Relaxed structures: P-6m2 NbN(10-12) on I-4 ZnIn2Se4(001)

4 cells of NbN(10-12) on 2 of ZnIn2Se4(001), with [1-210] along [010]; the film is strained by −2.6% and −3.2% in the plane and +1.3% along its normal. The learned potential PET-MAD placed the film on the substrate, for up to three pairs of terminations. DFT then relaxed up to 6 Å on each side of the interface, with the rest of the substrate held and the rest of the film rigid, and the same atoms of each slab alone.

The interface (16 In, 40 N, 40 Nb, 32 Se and 8 Zn atoms), relaxed in r2SCAN+rVV10:
136
Lattice="0 5.7044 0 -11.4088 0 0 0 0 48" pbc="T T F"
Se -6.979 1.73 6.666
Se -10.137 3.967 6.659
Se -1.123 1.814 6.848
Se -4.58 3.88 6.842
In -2.841 5.69 6.964
Zn -8.557 2.855 8.12
In -6.036 0.055 8.251
In -11.07 5.643 8.254
Zn -2.853 2.849 8.423
Se -4.12 1.234 9.762
Se -9.683 1.389 9.84
Se -7.427 4.317 9.839
Se -1.585 4.466 9.759
In -5.704 2.852 11.12
In 0 2.852 11.12
Se -7.207 1.229 12.489
Se -1.502 1.229 12.489
Se -9.907 4.476 12.489
Se -4.202 4.476 12.489
Zn -5.704 0 14.007
Zn 0 0 14.007
In -8.557 2.852 14.007
In -2.852 2.852 14.007
Se -10.18 1.502 15.525
Se -4.476 1.502 15.525
Se -6.933 4.202 15.525
Se -1.229 4.202 15.525
In -8.557 0 16.894
In -2.852 0 16.894
Se -7.054 1.624 18.263
Se -1.35 1.624 18.263
Se -10.059 4.081 18.263
Se -4.354 4.081 18.263
In -5.704 0 19.781
In 0 0 19.781
Zn -8.557 2.852 19.781
Zn -2.852 2.852 19.781
Se -9.785 1.35 21.299
Se -4.081 1.35 21.299
Se -7.328 4.354 21.299
Se -1.624 4.354 21.299
In -5.704 2.852 22.668
In 0 2.852 22.668
Se -7.238 1.149 23.932
Se -1.603 1.302 24.022
Se -4.283 4.459 24.118
Se -9.983 4.595 24.062
Zn -5.49 0.36 25.433
In -8.398 3.034 25.425
Zn -0.543 5.292 25.385
In -2.275 3.358 25.588
Se -4.068 1.872 27.033
Se -10.411 2.256 27.163
In -7.052 2.438 27.743
Se -6.261 5.108 27.754
Se -0.766 5.413 28.05
Nb -4.539 0.588 29.309
Nb -10.198 0.729 29.293
Nb -4.618 3.522 29.297
Nb -10.425 3.637 29.325
N -3.239 2.097 30.221
N -9.007 4.956 30.233
N -8.985 2.156 30.273
N -3.296 4.91 30.253
Nb -6.906 4.949 30.432
Nb -6.899 2.097 30.529
Nb -1.195 2.082 30.509
Nb -1.198 4.904 30.532
N -5.474 0.654 31.342
N -5.474 3.519 31.345
N -11.188 0.663 31.357
N -11.195 3.512 31.403
Nb -9.064 0.683 31.847
Nb -3.355 0.652 31.849
Nb -9.07 3.537 31.844
Nb -3.363 3.498 31.848
N -7.657 2.098 32.69
N -1.946 2.085 32.678
N -7.649 4.948 32.671
N -1.953 4.931 32.691
Nb -11.245 2.087 33.083
Nb -5.542 2.085 33.073
Nb -11.25 4.942 33.091
Nb -5.547 4.939 33.067
N -9.843 0.666 33.938
N -4.142 0.657 33.934
N -9.843 3.517 33.941
N -4.142 3.514 33.937
Nb -7.709 0.663 34.37
Nb -2.008 0.66 34.373
Nb -7.708 3.517 34.369
Nb -2.007 3.511 34.373
N -6.313 2.087 35.213
N -0.608 2.087 35.213
N -6.313 4.939 35.213
N -0.608 4.939 35.213
Nb -9.89 2.088 35.636
Nb -4.185 2.088 35.636
Nb -9.89 4.94 35.636
Nb -4.185 4.94 35.636
N -8.482 0.662 36.456
N -2.777 0.662 36.456
N -8.482 3.514 36.456
N -2.777 3.514 36.456
Nb -6.344 0.661 36.915
Nb -0.64 0.661 36.915
Nb -6.344 3.513 36.915
Nb -0.64 3.513 36.915
N -10.657 2.088 37.777
N -4.952 2.088 37.777
N -10.657 4.94 37.777
N -4.952 4.94 37.777
Nb -8.54 2.087 38.145
Nb -2.836 2.087 38.145
Nb -8.54 4.94 38.145
Nb -2.836 4.94 38.145
N -7.113 0.661 38.937
N -1.408 0.661 38.937
N -7.113 3.513 38.937
N -1.408 3.513 38.937
Nb -10.663 0.664 39.548
Nb -4.958 0.664 39.548
Nb -10.663 3.516 39.548
Nb -4.958 3.516 39.548
N -9.275 2.091 40.173
N -3.571 2.091 40.173
N -9.275 4.943 40.173
N -3.571 4.943 40.173
Nb -7.253 2.092 40.671
Nb -1.549 2.092 40.671
Nb -7.253 4.945 40.671
Nb -1.549 4.945 40.671
N -6.208 0.666 41.417
N -0.504 0.666 41.417
N -6.208 3.518 41.417
N -0.504 3.518 41.417

The strained slab of P-6m2 NbN(10-12) alone (40 N and 40 Nb atoms), relaxed in r2SCAN+rVV10:
80
Lattice="0 5.7044 0 -11.4088 0 0 0 0 25.6" pbc="T T F"
Nb -10.297 0.437 6.761
Nb -4.592 0.437 6.761
Nb -10.297 3.289 6.761
Nb -4.592 3.289 6.761
N -8.913 1.863 7.628
N -3.209 1.863 7.628
N -8.913 4.715 7.628
N -3.209 4.715 7.628
Nb -6.82 1.863 7.888
Nb -1.116 1.863 7.888
Nb -6.82 4.715 7.888
Nb -1.116 4.715 7.888
N -11.104 0.437 8.76
N -5.4 0.437 8.76
N -11.104 3.289 8.76
N -5.4 3.289 8.76
Nb -8.98 0.436 9.239
Nb -3.276 0.436 9.239
Nb -8.98 3.289 9.239
Nb -3.276 3.289 9.239
N -7.567 1.863 10.072
N -1.862 1.863 10.072
N -7.567 4.715 10.072
N -1.862 4.715 10.072
Nb -11.168 1.863 10.475
Nb -5.463 1.863 10.475
Nb -11.168 4.715 10.475
Nb -5.463 4.715 10.475
N -9.763 0.437 11.337
N -4.059 0.437 11.337
N -9.763 3.289 11.337
N -4.059 3.289 11.337
Nb -7.628 0.436 11.767
Nb -1.924 0.436 11.767
Nb -7.628 3.289 11.767
Nb -1.924 3.289 11.767
N -6.23 1.862 12.609
N -0.526 1.862 12.609
N -6.23 4.714 12.609
N -0.526 4.714 12.609
Nb -9.807 1.863 13.032
Nb -4.102 1.863 13.032
Nb -9.807 4.715 13.032
Nb -4.102 4.715 13.032
N -8.399 0.437 13.852
N -2.695 0.437 13.852
N -8.399 3.289 13.852
N -2.695 3.289 13.852
Nb -6.261 0.436 14.311
Nb -0.557 0.436 14.311
Nb -6.261 3.289 14.311
Nb -0.557 3.289 14.311
N -10.574 1.863 15.173
N -4.87 1.863 15.173
N -10.574 4.715 15.173
N -4.87 4.715 15.173
Nb -8.457 1.863 15.541
Nb -2.753 1.863 15.541
Nb -8.457 4.715 15.541
Nb -2.753 4.715 15.541
N -7.03 0.436 16.333
N -1.325 0.436 16.333
N -7.03 3.288 16.333
N -1.325 3.288 16.333
Nb -10.58 0.439 16.944
Nb -4.876 0.439 16.944
Nb -10.58 3.291 16.944
Nb -4.876 3.291 16.944
N -9.193 1.866 17.569
N -3.488 1.866 17.569
N -9.193 4.718 17.569
N -3.488 4.718 17.569
Nb -7.17 1.868 18.067
Nb -1.466 1.868 18.067
Nb -7.17 4.72 18.067
Nb -1.466 4.72 18.067
N -6.126 0.441 18.813
N -0.421 0.441 18.813
N -6.126 3.294 18.813
N -0.421 3.294 18.813

The interface (16 In, 40 N, 40 Nb, 32 Se and 8 Zn atoms), relaxed in r2SCAN+rVV10:
136
Lattice="0 5.7044 0 -11.4088 0 0 0 0 48" pbc="T T F"
Se -6.979 1.73 6.865
Se -10.137 3.967 6.857
Se -1.123 1.814 7.047
Se -4.58 3.88 7.041
In -2.841 5.69 7.163
Zn -8.557 2.855 8.319
In -6.036 0.055 8.45
In -11.07 5.643 8.453
Zn -2.853 2.849 8.622
Se -4.12 1.234 9.961
Se -9.683 1.389 10.039
Se -7.427 4.317 10.038
Se -1.585 4.466 9.958
In -5.704 2.852 11.319
In 0 2.852 11.319
Se -7.207 1.229 12.688
Se -1.502 1.229 12.688
Se -9.907 4.476 12.688
Se -4.202 4.476 12.688
Zn -5.704 0 14.206
Zn 0 0 14.206
In -8.557 2.852 14.206
In -2.852 2.852 14.206
Se -10.18 1.502 15.724
Se -4.476 1.502 15.724
Se -6.933 4.202 15.724
Se -1.229 4.202 15.724
In -8.557 0 17.093
In -2.852 0 17.093
Se -7.054 1.624 18.462
Se -1.35 1.624 18.462
Se -10.059 4.081 18.462
Se -4.354 4.081 18.462
In -5.704 0 19.98
In 0 0 19.98
Zn -8.557 2.852 19.98
Zn -2.852 2.852 19.98
Se -9.785 1.35 21.498
Se -4.081 1.35 21.498
Se -7.328 4.354 21.498
Se -1.624 4.354 21.498
In -5.704 2.852 22.867
In 0 2.852 22.867
Se -9.791 4.536 23.926
Se -4.042 4.428 24.209
Se -1.533 1.334 24.323
Se -7.098 1.217 24.396
Zn -11.294 0.032 25.485
In -8.741 2.868 25.624
Zn -5.265 0.258 25.714
In -2.811 2.986 26.1
Se -0.571 3.988 27.052
Se -10.014 1.041 27.326
Se -5.509 4.105 27.493
Se -4.02 1.19 27.559
In -8.181 4.188 27.872
Nb -11.228 2.543 29.266
Nb -11.332 5.436 29.327
N -7.692 2.613 29.428
N -7.713 5.462 29.467
Nb -5.717 2.543 29.643
N -1.652 2.541 29.551
N -1.759 5.44 29.562
Nb -5.704 5.473 29.71
N -10.23 4.01 30.541
N -10.247 1.151 30.6
N -4.404 1.159 30.735
N -4.387 4.007 30.697
Nb -8.039 1.173 30.93
Nb -2.277 1.156 31.009
Nb -8.045 4.015 30.974
Nb -2.266 4.002 30.999
N -6.661 2.59 31.874
N -6.655 5.439 31.869
N -1.05 2.583 32.072
N -1.05 5.434 32.063
Nb -10.318 2.581 32.219
Nb -10.313 5.443 32.221
Nb -4.542 2.588 32.297
Nb -4.537 5.432 32.307
N -8.897 1.162 33.112
N -8.894 4.012 33.113
N -3.167 1.16 33.174
N -3.168 4.009 33.172
Nb -6.765 1.163 33.543
Nb -6.764 4.013 33.549
Nb -1.058 1.158 33.616
Nb -1.059 4.01 33.615
N -11.045 2.586 34.431
N -5.361 2.584 34.411
N -11.045 5.436 34.431
N -5.362 5.439 34.413
Nb -8.943 2.586 34.84
Nb -3.239 2.586 34.84
Nb -8.943 5.438 34.84
Nb -3.239 5.438 34.84
N -7.533 1.159 35.684
N -1.829 1.159 35.684
N -7.533 4.011 35.684
N -1.829 4.011 35.684
Nb -11.114 1.159 36.107
Nb -5.41 1.159 36.107
Nb -11.114 4.011 36.107
Nb -5.41 4.011 36.107
N -9.701 2.586 36.94
N -3.997 2.586 36.94
N -9.701 5.438 36.94
N -3.997 5.438 36.94
Nb -7.567 2.585 37.392
Nb -1.862 2.585 37.392
Nb -7.567 5.437 37.392
Nb -1.862 5.437 37.392
N -6.172 1.159 38.237
N -0.468 1.159 38.237
N -6.172 4.011 38.237
N -0.468 4.011 38.237
Nb -9.738 1.159 38.632
Nb -4.034 1.159 38.632
Nb -9.738 4.011 38.632
Nb -4.034 4.011 38.632
N -8.323 2.586 39.462
N -2.618 2.586 39.462
N -8.323 5.438 39.462
N -2.618 5.438 39.462
Nb -6.194 2.586 39.986
Nb -0.489 2.586 39.986
Nb -6.194 5.439 39.986
Nb -0.489 5.439 39.986
N -10.519 1.16 40.66
N -4.814 1.16 40.66
N -10.519 4.013 40.66
N -4.814 4.013 40.66
Nb -8.566 1.164 41.122
Nb -2.861 1.164 41.122
Nb -8.566 4.016 41.122
Nb -2.861 4.016 41.122

The strained slab of P-6m2 NbN(10-12) alone (40 N and 40 Nb atoms), relaxed in r2SCAN+rVV10:
80
Lattice="0 5.7044 0 -11.4088 0 0 0 0 25.6" pbc="T T F"
N -7.698 2.601 6.949
N -1.993 2.601 6.949
N -7.698 5.453 6.949
N -1.993 5.453 6.949
Nb -5.848 2.601 7.248
Nb -0.144 2.601 7.248
Nb -5.848 5.453 7.248
Nb -0.144 5.453 7.248
N -10.235 1.175 8.255
N -4.53 1.175 8.255
N -10.235 4.027 8.255
N -4.53 4.027 8.255
Nb -8.125 1.175 8.446
Nb -2.42 1.175 8.446
Nb -8.125 4.027 8.446
Nb -2.42 4.027 8.446
N -6.719 2.601 9.38
N -1.015 2.601 9.38
N -6.719 5.453 9.38
N -1.015 5.453 9.38
Nb -10.289 2.601 9.822
Nb -4.584 2.601 9.822
Nb -10.289 5.453 9.822
Nb -4.584 5.453 9.822
N -8.881 1.175 10.665
N -3.177 1.175 10.665
N -8.881 4.027 10.665
N -3.177 4.027 10.665
Nb -6.775 1.175 11.059
Nb -1.07 1.175 11.059
Nb -6.775 4.027 11.059
Nb -1.07 4.027 11.059
N -11.068 2.601 11.93
N -5.364 2.601 11.93
N -11.068 5.453 11.93
N -5.364 5.453 11.93
Nb -8.944 2.601 12.346
Nb -3.24 2.601 12.346
Nb -8.944 5.453 12.346
Nb -3.24 5.453 12.346
N -7.534 1.175 13.191
N -1.829 1.175 13.191
N -7.534 4.027 13.191
N -1.829 4.027 13.191
Nb -11.115 1.175 13.614
Nb -5.411 1.175 13.614
Nb -11.115 4.027 13.614
Nb -5.411 4.027 13.614
N -9.702 2.601 14.447
N -3.998 2.601 14.447
N -9.702 5.453 14.447
N -3.998 5.453 14.447
Nb -7.567 2.6 14.898
Nb -1.863 2.6 14.898
Nb -7.567 5.453 14.898
Nb -1.863 5.453 14.898
N -6.173 1.175 15.744
N -0.469 1.175 15.744
N -6.173 4.027 15.744
N -0.469 4.027 15.744
Nb -9.739 1.174 16.138
Nb -4.034 1.174 16.138
Nb -9.739 4.027 16.138
Nb -4.034 4.027 16.138
N -8.323 2.602 16.969
N -2.619 2.602 16.969
N -8.323 5.454 16.969
N -2.619 5.454 16.969
Nb -6.195 2.602 17.493
Nb -0.49 2.602 17.493
Nb -6.195 5.454 17.493
Nb -0.49 5.454 17.493
N -10.519 1.176 18.167
N -4.815 1.176 18.167
N -10.519 4.028 18.167
N -4.815 4.028 18.167
Nb -8.566 1.179 18.629
Nb -2.862 1.179 18.629
Nb -8.566 4.032 18.629
Nb -2.862 4.032 18.629
